Relaxed structures: Tl(0001) on Li2O(111) (antifluorite structure)

The metal film is strained to fit the substrate, and the learned potential PET-MAD placed it. DFT then relaxed the substrate's upper half and the film's two nearest planes, with the rest of the film rigid.

The strained film alone (28 Tl atoms), relaxed in r2SCAN+rVV10:
28
Lattice="9.6773 0 0 4.8386 8.3807 0 0 0 31.0554" pbc="T T F"
Tl 6.122 0.656 17.541
Tl 9.544 1.856 17.516
Tl 10.217 5.424 17.536
Tl 7.457 7.872 17.517
Tl 3.327 3.04 17.575
Tl 6.791 4.256 17.579
Tl 4.012 6.653 17.564
Tl 8.17 0.283 20.126
Tl 1.915 1.448 20.125
Tl 5.387 2.646 20.125
Tl 8.876 3.827 20.13
Tl 12.306 5.068 20.121
Tl 6.108 6.255 20.119
Tl 9.534 7.447 20.106
Tl 6.091 0.658 22.569
Tl 9.547 1.856 22.569
Tl 3.326 3.053 22.569
Tl 6.782 4.25 22.569
Tl 10.238 5.447 22.569
Tl 4.017 6.645 22.569
Tl 7.473 7.842 22.569
Tl 8.165 0.259 25.327
Tl 1.943 1.457 25.327
Tl 5.4 2.654 25.327
Tl 8.856 3.851 25.327
Tl 12.312 5.048 25.327
Tl 6.091 6.245 25.327
Tl 9.547 7.443 25.327

The substrate's slab alone (72 Li and 36 O atoms), relaxed in r2SCAN+rVV10:
108
Lattice="9.6773 0 0 4.8386 8.3807 0 0 0 31.0554" pbc="T T F"
Li 3.221 1.859 5.5
Li 6.447 1.859 5.5
Li 9.672 1.859 5.5
Li 4.834 4.652 5.5
Li 8.059 4.652 5.5
Li 11.285 4.652 5.5
Li 6.447 7.446 5.5
Li 9.672 7.446 5.5
Li 12.898 7.446 5.5
O 1.609 0.928 6.133
O 4.835 0.928 6.133
O 8.061 0.928 6.133
O 3.222 3.721 6.133
O 6.448 3.721 6.133
O 9.674 3.721 6.133
O 4.835 6.515 6.133
O 8.061 6.515 6.133
O 11.287 6.515 6.133
Li 4.834 2.791 6.797
Li 8.06 2.791 6.797
Li 11.285 2.791 6.797
Li 6.447 5.585 6.797
Li 9.673 5.585 6.797
Li 12.898 5.585 6.797
Li 8.06 8.379 6.797
Li 11.285 8.379 6.797
Li 14.511 8.379 6.797
Li 1.613 0.929 8.118
Li 4.839 0.929 8.118
Li 8.064 0.929 8.118
Li 3.226 3.723 8.118
Li 6.451 3.723 8.118
Li 9.677 3.723 8.118
Li 4.839 6.516 8.118
Li 8.064 6.516 8.118
Li 11.29 6.516 8.118
O 0.002 0 8.782
O 3.228 0 8.782
O 6.454 0 8.782
O 1.615 2.794 8.782
O 4.841 2.794 8.782
O 8.066 2.794 8.782
O 3.228 5.588 8.782
O 6.454 5.588 8.782
O 9.679 5.588 8.782
Li 3.226 1.862 9.442
Li 6.452 1.862 9.442
Li 9.677 1.862 9.442
Li 4.839 4.656 9.442
Li 8.064 4.656 9.442
Li 11.29 4.656 9.442
Li 6.452 7.45 9.442
Li 9.677 7.45 9.442
Li 12.903 7.45 9.442
Li 0 0 10.759
Li 3.226 0 10.759
Li 6.452 0 10.759
Li 1.613 2.794 10.759
Li 4.839 2.794 10.759
Li 8.064 2.794 10.759
Li 3.226 5.587 10.759
Li 6.452 5.587 10.759
Li 9.677 5.587 10.759
O 3.228 1.863 11.419
O 6.454 1.863 11.419
O 9.68 1.863 11.419
O 4.841 4.656 11.419
O 8.067 4.656 11.419
O 11.292 4.656 11.419
O 6.454 7.45 11.419
O 9.68 7.45 11.419
O 12.905 7.45 11.419
Li 1.614 0.934 12.083
Li 4.839 0.934 12.083
Li 8.065 0.934 12.083
Li 3.227 3.727 12.083
Li 6.452 3.727 12.083
Li 9.678 3.727 12.083
Li 4.84 6.521 12.083
Li 8.065 6.521 12.083
Li 11.291 6.521 12.083
Li 3.224 1.865 13.407
Li 6.449 1.865 13.407
Li 9.675 1.865 13.407
Li 4.836 4.658 13.407
Li 8.062 4.658 13.407
Li 11.288 4.658 13.407
Li 6.449 7.452 13.407
Li 9.675 7.452 13.407
Li 12.901 7.452 13.407
O 1.613 0.936 14.068
O 4.838 0.936 14.068
O 8.064 0.936 14.068
O 3.226 3.729 14.068
O 6.451 3.729 14.068
O 9.677 3.729 14.068
O 4.838 6.523 14.068
O 8.064 6.523 14.068
O 11.29 6.523 14.068
Li 3.226 0.003 14.705
Li 6.451 0.003 14.705
Li 9.677 0.003 14.705
Li 4.838 2.797 14.705
Li 8.064 2.797 14.705
Li 11.29 2.797 14.705
Li 6.451 5.59 14.705
Li 9.677 5.59 14.705
Li 12.903 5.59 14.705

The strained film alone (28 Tl atoms), relaxed in r2SCAN+rVV10:
28
Lattice="9.6773 0 0 4.8386 8.3807 0 0 0 31.0554" pbc="T T F"
Tl 6.087 0.663 17.448
Tl 9.543 1.86 17.448
Tl 3.322 3.057 17.448
Tl 6.778 4.255 17.448
Tl 10.235 5.452 17.448
Tl 4.014 6.649 17.448
Tl 7.47 7.846 17.448
Tl 8.162 0.268 20.015
Tl 1.941 1.465 20.015
Tl 5.397 2.662 20.015
Tl 8.853 3.859 20.015
Tl 12.309 5.057 20.015
Tl 6.088 6.254 20.015
Tl 9.544 7.451 20.015
Tl 6.087 0.665 22.449
Tl 9.543 1.862 22.449
Tl 3.322 3.059 22.449
Tl 6.778 4.256 22.449
Tl 10.234 5.454 22.449
Tl 4.013 6.651 22.449
Tl 7.469 7.848 22.449
Tl 8.161 0.266 25.207
Tl 1.94 1.463 25.207
Tl 5.396 2.66 25.207
Tl 8.852 3.857 25.207
Tl 12.308 5.055 25.207
Tl 6.087 6.252 25.207
Tl 9.543 7.449 25.207
